Relaxed structures from a DFT study of interstitial H in amorphous In-Ga oxide (In:Ga = 2:1)

They can include metastable forms and reference structures, such as a clean host or a free molecule. Learned potentials proposed many of the starting structures, and made any amorphous part.

A periodic cell (Ga24HIn48O108, charge +1), relaxed in HSE06:
181
Lattice="13.1454 0 0 0 13.1454 0 0 0 13.1454" pbc="T T T"
Ga 3.815 7.994 0.002
In 7.496 0.765 0.148
Ga 4.67 2.701 0.075
Ga 10.688 2.612 0.271
O 11.853 6.084 0.304
O 7.594 4.973 0.493
O 9.679 8.196 0.481
O 4.706 6.509 0.634
O 3.298 11.704 0.553
In 11.964 12.738 0.57
O 11.283 10.716 0.745
O 8.967 12.594 0.727
O 2.322 8.682 0.813
O 5.833 12.724 0.806
O 1.424 5.74 0.903
O 7.246 9.926 0.852
O 0.537 0.957 0.971
O 3.693 1.132 1.001
O 8.992 2.112 1.045
O 6.226 2.291 1.053
O 3.465 3.721 1.113
In 8.018 6.944 1.104
In 9.189 10.55 1.114
In 5.364 10.77 1.271
In 12.982 4.541 1.425
O 0.989 10.933 1.778
In 10.939 7.075 1.902
Ga 12.522 9.953 1.949
In 2.207 12.999 1.882
O 11.402 3.134 1.971
In 7.675 3.595 2.042
O 12.825 8.119 2.069
In 5.269 0.91 2.482
O 9.31 5.77 2.523
O 4.408 9.406 2.457
O 11.4 0.076 2.564
In 9.193 0.533 2.563
In 5.143 6.073 2.671
O 6.823 7.369 2.72
Ga 2.835 3.651 2.789
In 2.379 9.566 2.785
In 12.813 1.696 2.887
O 1.019 3.394 2.952
O 12.16 5.649 3.136
O 9.279 11.401 3.067
O 6.102 4.319 3.183
O 10.006 8.287 3.327
O 7.143 0.829 3.392
O 3.853 12.757 3.489
O 8.876 2.948 3.643
O 3.481 5.161 3.614
O 11.927 10.35 3.642
O 1.229 0.445 3.673
O 3.942 2.382 3.728
In 10.51 4.203 3.717
Ga 0.271 6.926 3.737
O 6.195 11.091 3.69
O 1.869 7.904 3.873
In 5.736 8.879 4.058
Ga 10.903 11.889 4.061
In 8.594 6.985 4.297
O 1.572 10.658 4.52
O 11.968 2.675 4.604
O 4.775 7.106 4.64
O 9.69 0.321 4.655
Ga 10.923 9.06 4.731
In 8.056 10.91 4.661
Ga 4.685 11.582 4.677
In 5.137 3.776 4.929
O 1.187 5.732 4.92
O 7.641 8.823 4.941
Ga 0.8 12.255 4.918
Ga 2.934 6.523 5.019
In 8.013 1.674 5.109
O 12.457 7.878 5.116
In 3.175 1.16 5.253
In 0.374 3.914 5.338
O 4.296 9.917 5.282
O 9.876 5.375 5.35
O 7.231 5.914 5.437
O 12.187 12.559 5.367
O 10.132 10.67 5.457
In 1.06 9.064 5.756
In 11.145 1.194 5.977
O 6.828 3.146 6.049
O 9.943 8.036 6.079
O 1.864 2.784 6.244
O 4.139 5.239 6.241
O 4.436 12.668 6.18
Ga 5.719 6.404 6.345
O 1.777 13.067 6.323
O 4.452 2.34 6.524
In 11.343 6.522 6.471
O 2.524 7.757 6.47
O 9.553 2.5 6.65
O 7.389 10.807 6.616
In 8.255 4.571 6.716
O 12.306 4.747 6.812
O 7.316 0.637 6.888
O 12.655 9.987 7.013
In 8.343 8.988 7.109
O 5.79 8.054 7.183
In 3.96 9.138 7.2
In 10.965 11.204 7.318
O 12.365 1.932 7.486
O 2.152 10.436 7.458
Ga 3.137 12.059 7.479
Ga 6.01 2.07 7.647
In 3.224 3.93 7.606
In 6.33 12.095 7.748
O 10.284 13.136 7.683
In 1.101 1.383 7.839
O 6.491 5.411 7.856
Ga 8.892 1.267 7.964
In 11.258 3.575 8.211
O 4.573 11.055 8.283
O 9.524 4.814 8.386
O 9.575 10.178 8.443
O 11.271 6.966 8.536
Ga 0.655 10.057 8.48
O 7.571 2.443 8.662
O 8.212 7.607 8.704
O 2.513 0.082 8.815
O 4.817 3.289 8.936
O 2.173 5.359 8.945
O 5.409 0.677 8.951
O 2.102 2.757 9.05
Ga 9.57 6.486 9.175
In 6.126 7.669 9.209
O 0.756 8.377 9.208
O 3.893 8.505 9.242
Ga 5.91 4.677 9.429
O 10.064 2.061 9.481
O 12.985 11.287 9.522
O 7.594 12.143 9.524
In 2.44 7.206 9.799
O 12.428 4.07 9.878
Ga 1.128 4.191 9.93
Ga 12.36 7.602 9.868
In 3.726 1.687 10.043
Ga 8.983 10.972 9.986
O 6.31 9.522 10.096
O 0.05 1.068 10.331
O 5.229 6.194 10.292
In 4.385 10.352 10.343
In 11.194 0.605 10.402
Ga 6.384 0.12 10.479
In 8.439 2.913 10.511
In 1.336 12.488 10.485
O 7.257 4.51 10.659
O 10.474 11.865 10.712
O 11.204 8.742 10.755
O 2.435 10.743 10.9
O 9.953 6.413 10.991
O 0.055 6.451 11.043
O 7.705 1.12 11.315
O 5.186 12.092 11.314
In 12.011 10.523 11.361
O 8.834 9.783 11.456
O 2.513 0.706 11.614
O 1.762 3.725 11.594
In 11.625 5.085 11.588
Ga 9.731 8.124 11.742
O 4.982 1.482 11.754
O 2.733 7.049 11.868
O 4.691 4.157 12.049
In 6.862 9.302 12.05
O 9.771 3.791 12.133
In 0.745 1.96 12.186
In 6.197 5.578 12.171
O 7.397 7.333 12.264
O 0.143 11.967 12.258
O 11.16 1.064 12.5
O 0.127 9.241 12.466
H 9.086 4.336 12.592
O 4.789 9.443 12.567
Ga 4.168 13.09 12.637
O 12.412 3.431 12.775
In 2.942 5.082 12.753
In 1.753 10.47 12.869
In 0.576 7.355 13.061

A periodic cell (Ga24HIn48O108, charge +1), relaxed in r2SCAN:
181
Lattice="13.1454 0 0 0 13.1454 0 0 0 13.1454" pbc="T T T"
Ga 4.701 2.685 0.022
In 7.574 0.771 0.097
Ga 10.733 2.635 0.18
O 11.872 6.063 0.299
O 9.619 8.274 0.512
O 3.345 11.659 0.451
In 12.006 12.707 0.562
O 4.891 6.634 0.65
O 11.348 10.676 0.693
O 9.059 12.602 0.689
O 5.916 12.721 0.745
O 7.471 5.355 0.846
O 2.352 8.662 0.805
O 3.732 1.131 0.93
O 1.489 5.715 0.942
O 7.194 9.822 0.893
O 0.597 0.892 0.997
O 9.017 2.129 0.996
O 6.263 2.293 0.99
In 9.225 10.551 1.015
O 3.584 3.752 1.141
In 7.636 7.6 1.052
In 13.012 4.52 1.436
In 5.389 10.909 1.561
H 8.812 5.496 1.706
In 10.923 7.078 1.833
O 1.031 10.911 1.752
In 2.252 12.922 1.837
O 11.432 3.07 1.946
Ga 12.569 9.925 1.932
In 7.655 3.541 2.008
O 12.842 8.087 2.033
In 5.271 0.932 2.445
O 4.477 9.288 2.422
O 9.426 5.613 2.485
O 11.432 0.034 2.571
In 9.234 0.572 2.556
In 5.217 5.987 2.669
Ga 2.866 3.587 2.777
In 2.44 9.543 2.777
In 12.867 1.647 2.875
O 6.871 7.356 2.898
O 1.053 3.355 2.979
O 9.293 11.343 3.01
O 12.161 5.62 3.134
O 4.002 12.392 3.08
O 6.133 4.22 3.235
O 10 8.177 3.345
O 7.125 0.781 3.371
O 8.899 2.836 3.596
O 11.932 10.29 3.615
O 1.367 0.433 3.729
O 3.929 2.248 3.716
In 10.556 4.092 3.732
O 3.549 5.046 3.67
Ga 0.279 6.9 3.709
O 6.221 11.039 3.703
O 1.882 7.886 3.866
Ga 10.907 11.836 4.023
In 5.749 8.832 4.143
In 8.603 6.962 4.393
O 1.595 10.656 4.51
O 9.638 0.234 4.65
O 11.978 2.608 4.591
O 4.774 7.047 4.646
Ga 4.636 11.558 4.62
Ga 10.93 9.014 4.727
In 8.098 10.935 4.67
O 1.209 5.71 4.894
Ga 0.795 12.233 4.936
In 5.079 3.741 4.955
Ga 2.947 6.489 5.04
O 7.674 8.833 5
In 7.969 1.639 5.112
O 12.461 7.845 5.096
O 4.261 9.895 5.249
In 3.001 1.246 5.335
In 0.363 3.9 5.317
O 9.874 5.333 5.316
O 12.17 12.529 5.321
O 10.149 10.628 5.445
O 7.227 5.871 5.493
In 1.064 9.041 5.736
In 11.101 1.144 5.965
O 4.233 12.714 5.995
O 6.785 3.126 6.063
O 9.94 8.005 6.098
O 1.817 2.793 6.283
O 4.115 5.248 6.289
Ga 5.712 6.365 6.403
O 1.631 13.051 6.418
In 11.348 6.507 6.482
O 2.521 7.726 6.481
O 4.405 2.353 6.57
O 9.498 2.478 6.607
O 7.39 10.831 6.617
In 8.239 4.505 6.775
O 12.312 4.737 6.803
O 7.286 0.64 6.912
O 12.643 9.935 6.984
In 8.325 8.995 7.141
O 5.806 8.054 7.171
In 3.956 9.122 7.186
In 10.984 11.184 7.328
O 12.325 1.938 7.433
O 2.132 10.404 7.449
Ga 3.07 12.062 7.422
In 3.203 3.941 7.649
O 10.252 13.108 7.65
Ga 6.004 2.1 7.681
In 6.375 12.082 7.823
O 6.463 5.409 7.932
In 1 1.349 7.981
Ga 8.869 1.269 7.994
In 11.276 3.569 8.222
O 4.549 11.091 8.175
O 9.526 4.788 8.422
Ga 0.626 10.028 8.471
O 9.574 10.181 8.473
O 11.266 6.95 8.56
O 7.579 2.508 8.685
O 8.215 7.609 8.732
O 2.55 0.07 8.821
O 5.41 0.679 8.938
O 4.811 3.296 8.988
O 2.18 5.374 8.973
O 2.084 2.764 9.055
Ga 9.563 6.474 9.194
In 6.13 7.671 9.234
O 0.701 8.369 9.242
O 3.902 8.487 9.224
O 10.081 2.038 9.399
Ga 5.886 4.683 9.53
O 12.92 11.279 9.47
O 7.67 12.259 9.525
In 2.404 7.232 9.821
O 12.461 4.012 9.885
Ga 12.302 7.598 9.94
O 6.354 9.639 9.9
In 3.696 1.673 10.024
Ga 1.138 4.211 9.967
Ga 9.013 11.045 9.994
O 0.094 1.056 10.208
In 4.357 10.366 10.251
In 11.214 0.63 10.377
O 5.244 6.233 10.388
Ga 6.408 0.226 10.484
In 8.577 3.031 10.549
In 1.327 12.445 10.451
O 7.29 4.57 10.706
O 10.501 11.898 10.738
O 11.093 8.726 10.806
O 2.399 10.688 10.794
O 0.045 6.399 11.042
O 9.9 6.408 11.007
O 7.768 1.198 11.282
O 5.292 12.046 11.277
In 11.988 10.488 11.378
O 8.808 9.951 11.548
O 2.521 0.664 11.601
O 1.884 3.663 11.571
In 11.561 5.027 11.588
O 5.024 1.444 11.697
Ga 9.526 8.11 11.73
O 2.733 7.015 11.89
In 6.767 9.598 11.92
O 9.989 3.664 11.976
O 4.789 4.184 12.067
O 7.465 7.565 12.093
In 0.777 1.921 12.176
In 6.322 5.641 12.23
O 0.181 11.934 12.229
O 4.726 9.407 12.34
O 0.181 9.181 12.367
O 11.322 1.063 12.475
Ga 4.232 13.035 12.597
In 2.981 5.055 12.737
O 12.571 3.426 12.802
In 1.794 10.423 12.809
In 0.604 7.306 13.055
Ga 3.853 8.006 13.117

A periodic cell (Ga24HIn48O108, charge +1), relaxed in HSE06:
181
Lattice="13.1454 0 0 0 13.1454 0 0 0 13.1454" pbc="T T T"
Ga 4.683 2.688 0.031
In 7.541 0.782 0.113
Ga 10.72 2.629 0.194
O 11.858 6.051 0.294
O 9.624 8.27 0.513
O 3.328 11.671 0.464
In 12.046 12.707 0.576
O 4.876 6.632 0.667
O 11.329 10.701 0.705
O 8.978 12.596 0.729
O 2.365 8.666 0.793
O 5.898 12.714 0.754
O 3.733 1.12 0.947
O 7.476 5.341 0.854
O 1.461 5.722 0.905
O 7.21 9.814 0.89
O 0.609 0.899 0.996
O 8.996 2.132 1.011
O 6.242 2.295 1.004
In 9.219 10.564 1.04
O 3.506 3.712 1.115
In 7.66 7.58 1.064
In 13.006 4.521 1.427
In 5.413 10.901 1.565
H 8.82 5.478 1.703
In 10.922 7.07 1.83
O 1.023 10.899 1.756
In 2.261 12.93 1.846
O 11.429 3.076 1.946
Ga 12.556 9.921 1.915
In 7.63 3.536 2.025
O 12.82 8.086 2.028
In 9.227 0.571 2.547
In 5.266 0.926 2.452
O 9.433 5.621 2.472
O 4.46 9.342 2.465
O 11.433 0.044 2.558
In 5.211 6.006 2.678
Ga 2.857 3.593 2.781
In 2.42 9.534 2.76
In 12.868 1.656 2.871
O 6.864 7.371 2.893
O 1.044 3.361 2.968
O 9.289 11.335 3.028
O 12.161 5.622 3.121
O 4.003 12.421 3.107
O 6.106 4.234 3.231
O 9.994 8.161 3.344
O 7.124 0.819 3.362
O 8.883 2.879 3.606
O 3.538 5.061 3.65
O 11.918 10.289 3.598
O 1.358 0.433 3.714
O 3.922 2.261 3.73
In 10.554 4.1 3.724
Ga 0.267 6.9 3.713
O 6.228 11.044 3.715
O 1.862 7.891 3.852
Ga 10.91 11.843 4.011
In 5.735 8.832 4.159
In 8.595 6.969 4.394
O 1.59 10.656 4.511
O 9.655 0.268 4.619
O 11.988 2.624 4.587
O 4.764 7.05 4.633
Ga 4.636 11.558 4.623
Ga 10.928 9.013 4.706
In 8.097 10.901 4.671
O 1.204 5.709 4.887
Ga 0.804 12.243 4.931
In 5.087 3.736 4.953
Ga 2.938 6.496 5.023
O 7.657 8.822 5.016
In 7.982 1.641 5.104
O 12.457 7.849 5.1
In 3.018 1.252 5.346
In 0.367 3.905 5.327
O 9.873 5.346 5.299
O 4.298 9.908 5.291
O 12.175 12.539 5.299
O 10.154 10.627 5.435
O 7.226 5.873 5.483
In 1.053 9.051 5.725
In 11.115 1.154 5.951
O 4.227 12.715 5.998
O 6.798 3.118 6.052
O 9.945 8.009 6.085
O 1.828 2.803 6.284
O 4.122 5.233 6.274
Ga 5.713 6.345 6.404
O 1.642 13.069 6.406
In 11.336 6.503 6.474
O 2.507 7.745 6.454
O 4.42 2.359 6.57
O 9.508 2.477 6.597
O 7.427 10.825 6.629
In 8.246 4.506 6.747
O 12.295 4.736 6.789
O 7.287 0.635 6.904
O 12.658 9.971 6.986
In 8.371 9.003 7.144
O 5.751 8.016 7.185
In 3.937 9.119 7.198
In 10.979 11.192 7.3
O 12.333 1.933 7.437
Ga 3.083 12.066 7.43
O 2.142 10.415 7.458
O 10.245 13.105 7.588
Ga 6.023 2.089 7.675
In 3.227 3.938 7.653
In 6.391 12.072 7.817
O 6.484 5.371 7.91
Ga 8.889 1.268 7.972
In 1.014 1.36 7.966
In 11.283 3.565 8.22
O 4.564 11.098 8.188
O 9.546 4.802 8.375
O 11.258 6.972 8.539
Ga 0.636 10.034 8.472
O 9.601 10.19 8.469
O 7.596 2.478 8.688
O 8.207 7.604 8.701
O 2.535 0.075 8.819
O 5.42 0.679 8.939
O 2.099 2.758 9.049
O 4.821 3.296 8.99
O 2.188 5.373 8.97
Ga 9.562 6.476 9.175
In 6.126 7.678 9.221
O 0.698 8.372 9.243
O 3.878 8.493 9.233
O 10.092 2.012 9.403
Ga 5.924 4.67 9.518
O 12.963 11.273 9.501
O 7.659 12.222 9.531
In 2.39 7.231 9.815
O 12.467 4.038 9.868
Ga 12.291 7.599 9.927
O 6.331 9.613 9.93
In 3.714 1.664 10.019
Ga 1.146 4.202 9.951
Ga 9.029 11.037 9.995
O 0.087 1.063 10.263
In 4.361 10.366 10.266
In 11.218 0.646 10.445
O 5.306 6.222 10.374
Ga 6.408 0.197 10.478
In 1.336 12.458 10.468
In 8.575 2.982 10.559
O 7.291 4.512 10.726
O 10.519 11.897 10.722
O 11.114 8.739 10.813
O 2.419 10.713 10.826
O 0.018 6.414 11.046
O 9.916 6.423 10.983
O 7.747 1.171 11.299
O 5.263 12.065 11.273
In 12.011 10.497 11.368
O 8.8 9.92 11.519
O 2.526 0.68 11.596
O 1.875 3.684 11.564
In 11.564 5.014 11.588
O 5.003 1.46 11.712
Ga 9.557 8.113 11.736
O 2.742 7.008 11.872
In 6.779 9.54 11.93
O 10.004 3.637 11.957
O 4.787 4.207 12.108
O 7.471 7.533 12.125
In 0.815 1.94 12.188
In 6.339 5.621 12.234
O 0.185 11.931 12.237
O 0.171 9.197 12.412
O 4.746 9.402 12.36
O 11.259 1.031 12.525
Ga 4.225 13.04 12.607
In 2.971 5.06 12.738
O 12.57 3.405 12.805
In 1.797 10.426 12.82
In 0.581 7.308 13.042
Ga 3.853 7.995 13.101

A periodic cell (Ga24HIn48O108, charge +1), relaxed in r2SCAN:
181
Lattice="13.1454 0 0 0 13.1454 0 0 0 13.1454" pbc="T T T"
In 7.625 0.846 0.096
Ga 10.723 2.639 0.192
O 11.848 6.009 0.335
O 4.629 6.516 0.471
O 9.648 8.162 0.529
O 3.382 11.73 0.491
H 6.539 3.427 0.617
In 11.98 12.73 0.598
O 6.241 2.484 0.728
O 11.248 10.734 0.66
O 9.082 12.684 0.726
O 6.988 5.024 0.812
O 2.318 8.676 0.835
O 5.903 12.937 0.771
O 3.704 1.259 0.933
O 7.17 10.031 0.889
O 0.595 0.902 1.017
O 1.459 5.719 0.978
In 9.168 10.594 1.025
O 9 2.217 1.066
In 7.939 6.989 1.123
O 3.757 3.921 1.226
In 13.005 4.491 1.444
In 5.445 11.076 1.604
Ga 12.591 9.836 1.729
O 1.044 10.947 1.786
In 10.925 6.971 1.905
In 2.269 12.959 1.87
O 11.438 3.067 1.986
O 12.848 7.99 2.107
In 8.046 3.787 2.244
In 5.265 5.601 2.297
O 4.454 9.422 2.362
In 5.274 1.134 2.467
O 9.216 5.619 2.461
O 11.439 0.053 2.602
In 9.253 0.594 2.601
O 6.686 7.178 2.74
Ga 2.888 3.665 2.811
In 2.433 9.577 2.819
In 12.895 1.652 2.899
O 1.092 3.37 2.945
O 9.295 11.358 3.01
O 4.055 12.527 3.11
O 6.201 3.934 3.207
O 12.163 5.58 3.197
O 7.146 0.905 3.32
O 9.973 8.11 3.343
O 11.909 10.221 3.46
O 3.906 2.311 3.743
O 9.097 2.789 3.742
O 3.686 5.109 3.672
Ga 0.311 6.917 3.715
O 6.251 11.095 3.688
O 1.391 0.451 3.758
In 10.691 4.103 3.871
O 1.911 7.917 3.923
In 5.702 8.751 3.961
Ga 10.953 11.777 3.971
In 8.567 6.897 4.37
O 1.586 10.659 4.55
O 12.069 2.588 4.643
In 8.112 10.85 4.636
Ga 4.679 11.58 4.609
O 9.629 0.202 4.691
Ga 10.943 8.982 4.66
O 1.278 5.692 4.847
O 4.764 7.164 4.894
O 7.608 8.769 4.875
In 5.147 3.79 4.992
Ga 0.815 12.245 4.958
In 7.992 1.602 5.141
Ga 2.996 6.52 5.076
O 12.464 7.836 5.115
O 4.283 9.906 5.187
In 3.036 1.236 5.346
O 12.18 12.493 5.291
In 0.416 3.916 5.377
O 9.861 5.323 5.381
O 7.188 5.778 5.437
O 10.193 10.586 5.398
In 1.071 9.045 5.783
In 11.12 1.092 5.978
O 4.258 12.697 6.019
O 6.828 3.086 6.086
O 9.893 7.998 6.074
O 1.841 2.776 6.32
O 4.125 5.225 6.325
Ga 5.737 6.418 6.39
O 1.653 13.052 6.44
In 11.327 6.533 6.499
O 4.441 2.332 6.55
O 2.509 7.726 6.557
O 7.424 10.791 6.588
O 9.562 2.464 6.662
In 8.246 4.487 6.805
O 12.298 4.75 6.797
O 7.336 0.607 6.939
O 12.645 9.917 7.047
In 8.247 8.918 7.117
In 4.027 9.12 7.118
O 5.949 8.11 7.214
In 10.926 11.107 7.326
O 12.341 1.922 7.435
Ga 3.102 12.039 7.439
O 2.151 10.398 7.479
Ga 6.02 2.069 7.679
In 3.204 3.913 7.652
O 10.295 13.067 7.705
In 6.415 12.046 7.812
O 6.499 5.413 7.891
In 1.001 1.317 8.012
Ga 8.901 1.257 8.02
In 11.269 3.541 8.213
O 4.593 11.065 8.191
O 9.523 4.762 8.482
Ga 0.65 10.015 8.515
O 9.522 10.109 8.475
O 11.265 6.95 8.572
O 7.591 2.513 8.677
O 2.566 0.035 8.848
O 8.221 7.573 8.76
O 5.438 0.649 8.924
O 4.822 3.259 8.945
O 2.157 5.344 8.97
O 2.085 2.738 9.09
Ga 9.568 6.461 9.224
O 3.965 8.523 9.178
In 6.15 7.696 9.265
O 0.765 8.349 9.285
O 10.077 2.018 9.432
Ga 5.875 4.665 9.446
O 12.949 11.227 9.563
O 7.66 12.195 9.552
In 2.522 7.207 9.742
O 12.452 4.013 9.877
Ga 12.358 7.563 9.912
In 3.705 1.628 9.986
Ga 1.132 4.188 9.989
O 6.414 9.602 10.048
Ga 8.966 10.936 10.02
O 0.068 1.007 10.205
O 5.118 6.212 10.243
In 4.4 10.353 10.299
In 11.182 0.558 10.36
Ga 6.416 0.188 10.486
In 8.553 3.061 10.535
In 1.342 12.417 10.488
O 7.201 4.562 10.706
O 11.23 8.712 10.847
O 10.45 11.837 10.756
O 2.408 10.651 10.874
O 9.899 6.416 11.037
O 13.131 6.389 11.102
O 7.757 1.205 11.265
O 5.252 12.075 11.29
In 11.972 10.513 11.469
O 2.497 0.673 11.621
O 1.791 3.676 11.638
In 11.542 5.001 11.596
O 8.833 9.811 11.569
O 4.986 1.454 11.652
O 2.598 7.083 11.843
Ga 9.693 8.111 11.778
O 4.581 4.152 11.915
O 9.939 3.674 11.998
In 6.085 5.659 12.119
In 6.787 9.392 12.084
In 0.719 1.892 12.167
O 7.357 7.376 12.283
O 4.698 9.371 12.301
O 0.188 11.948 12.276
O 11.3 1.059 12.47
Ga 4.229 13.077 12.594
In 2.91 5.121 12.745
O 12.518 3.401 12.813
O 0.006 9.277 12.834
In 1.809 10.463 12.883
Ga 4.519 2.697 13.052
In 0.559 7.297 13.068
Ga 3.768 8.036 13.079

A periodic cell (Ga24HIn48O108, charge +1), relaxed in HSE06:
181
Lattice="13.1454 0 0 0 13.1454 0 0 0 13.1454" pbc="T T T"
In 7.593 0.879 0.124
Ga 10.716 2.639 0.206
O 11.835 5.989 0.332
O 4.605 6.501 0.458
O 9.637 8.123 0.521
O 3.369 11.741 0.501
In 12.026 12.727 0.618
H 6.511 3.433 0.665
O 11.229 10.753 0.657
O 6.216 2.491 0.756
O 6.969 5.009 0.819
O 2.333 8.681 0.816
O 9.016 12.717 0.777
O 5.888 12.937 0.784
O 3.702 1.258 0.949
O 1.434 5.723 0.938
O 7.181 10.067 0.863
O 0.611 0.903 1.016
In 9.157 10.649 1.045
O 8.982 2.251 1.079
In 7.924 6.97 1.123
O 3.731 3.915 1.218
In 13.002 4.49 1.435
In 5.466 11.079 1.622
Ga 12.577 9.827 1.711
O 1.036 10.932 1.786
In 10.912 6.958 1.894
In 2.282 12.966 1.876
O 11.444 3.067 1.991
O 12.823 7.983 2.105
In 8.033 3.809 2.272
In 5.248 5.616 2.292
O 4.44 9.481 2.417
In 5.264 1.12 2.479
O 9.187 5.642 2.454
O 11.444 0.068 2.591
In 9.259 0.637 2.603
O 6.645 7.2 2.707
Ga 2.887 3.666 2.811
In 2.412 9.565 2.8
In 12.907 1.661 2.898
O 1.093 3.369 2.907
O 9.293 11.356 3.028
O 4.054 12.545 3.13
O 6.197 3.986 3.226
O 12.153 5.579 3.184
O 7.144 0.959 3.316
O 9.982 8.097 3.342
O 11.898 10.226 3.442
O 1.393 0.45 3.746
O 3.674 5.119 3.656
Ga 0.291 6.919 3.714
O 6.261 11.124 3.696
O 3.908 2.319 3.754
O 9.098 2.823 3.753
In 10.711 4.096 3.878
O 1.891 7.918 3.91
In 5.685 8.739 3.975
Ga 10.953 11.788 3.957
In 8.58 6.908 4.37
O 1.587 10.657 4.549
O 12.097 2.602 4.647
Ga 10.947 8.989 4.64
In 8.108 10.822 4.634
Ga 4.678 11.575 4.611
O 9.646 0.242 4.665
O 1.267 5.689 4.839
O 4.757 7.153 4.896
O 7.596 8.763 4.862
In 5.152 3.78 4.994
Ga 0.826 12.251 4.953
In 8.004 1.604 5.141
Ga 2.987 6.521 5.061
O 12.459 7.843 5.122
O 4.329 9.911 5.228
O 12.188 12.509 5.259
In 3.051 1.24 5.355
In 0.422 3.926 5.415
O 9.875 5.329 5.362
O 7.212 5.807 5.442
O 10.198 10.588 5.385
In 1.066 9.054 5.773
In 11.137 1.095 5.972
O 4.242 12.692 6.016
O 6.847 3.085 6.08
O 9.888 8.001 6.063
O 1.858 2.786 6.326
O 4.134 5.205 6.313
Ga 5.739 6.407 6.386
O 1.659 13.068 6.433
O 4.461 2.329 6.547
In 11.316 6.535 6.493
O 2.501 7.742 6.532
O 7.448 10.775 6.594
O 9.578 2.46 6.66
In 8.256 4.495 6.778
O 12.284 4.755 6.799
O 7.333 0.597 6.93
O 12.656 9.957 7.042
In 8.263 8.91 7.119
In 4.018 9.116 7.132
O 5.922 8.087 7.225
In 10.909 11.104 7.303
O 12.353 1.919 7.442
Ga 3.112 12.039 7.446
O 2.159 10.405 7.485
O 10.28 13.056 7.634
Ga 6.039 2.053 7.678
In 3.233 3.905 7.658
In 6.434 12.028 7.813
O 6.511 5.376 7.867
Ga 8.921 1.248 8.002
In 1.016 1.323 8.003
In 11.271 3.532 8.214
O 4.605 11.069 8.202
O 9.54 4.774 8.438
Ga 0.654 10.022 8.511
O 9.535 10.109 8.469
O 11.252 6.975 8.554
O 7.609 2.472 8.685
O 8.209 7.561 8.737
O 2.553 0.036 8.848
O 5.449 0.64 8.932
O 4.837 3.249 8.945
O 2.168 5.337 8.966
O 2.104 2.727 9.087
Ga 9.565 6.46 9.209
O 3.941 8.516 9.185
In 6.144 7.7 9.262
O 0.75 8.345 9.263
O 10.087 1.987 9.437
Ga 5.91 4.651 9.433
O 12.99 11.216 9.595
O 7.658 12.164 9.556
In 2.491 7.208 9.726
O 12.46 4.03 9.862
Ga 12.341 7.57 9.9
In 3.725 1.614 9.984
Ga 1.142 4.173 9.973
Ga 8.986 10.927 10.02
O 6.392 9.579 10.067
O 5.17 6.195 10.232
O 0.061 1.01 10.263
In 4.402 10.345 10.313
In 11.184 0.583 10.446
Ga 6.422 0.159 10.487
In 8.548 3.012 10.545
In 1.351 12.425 10.505
O 7.205 4.512 10.716
O 10.47 11.839 10.74
O 11.247 8.727 10.856
O 2.426 10.672 10.904
O 9.914 6.427 11.015
O 13.099 6.408 11.104
O 7.742 1.179 11.291
O 5.24 12.079 11.291
O 8.827 9.783 11.542
In 11.987 10.523 11.468
O 2.504 0.683 11.617
O 1.781 3.691 11.631
In 11.547 4.988 11.593
O 4.974 1.456 11.667
O 2.589 7.072 11.816
Ga 9.721 8.111 11.783
O 4.57 4.151 11.924
O 9.96 3.644 11.971
In 6.086 5.628 12.116
In 6.794 9.361 12.089
In 0.758 1.907 12.179
O 7.321 7.351 12.306
O 4.71 9.355 12.303
O 0.193 11.939 12.288
O 11.243 1.028 12.53
Ga 4.231 13.076 12.605
In 2.907 5.123 12.742
O 12.518 3.378 12.815
O 0 9.279 12.856
In 1.81 10.464 12.895
Ga 3.758 8.018 13.039
Ga 4.508 2.697 13.06
In 0.536 7.295 13.053
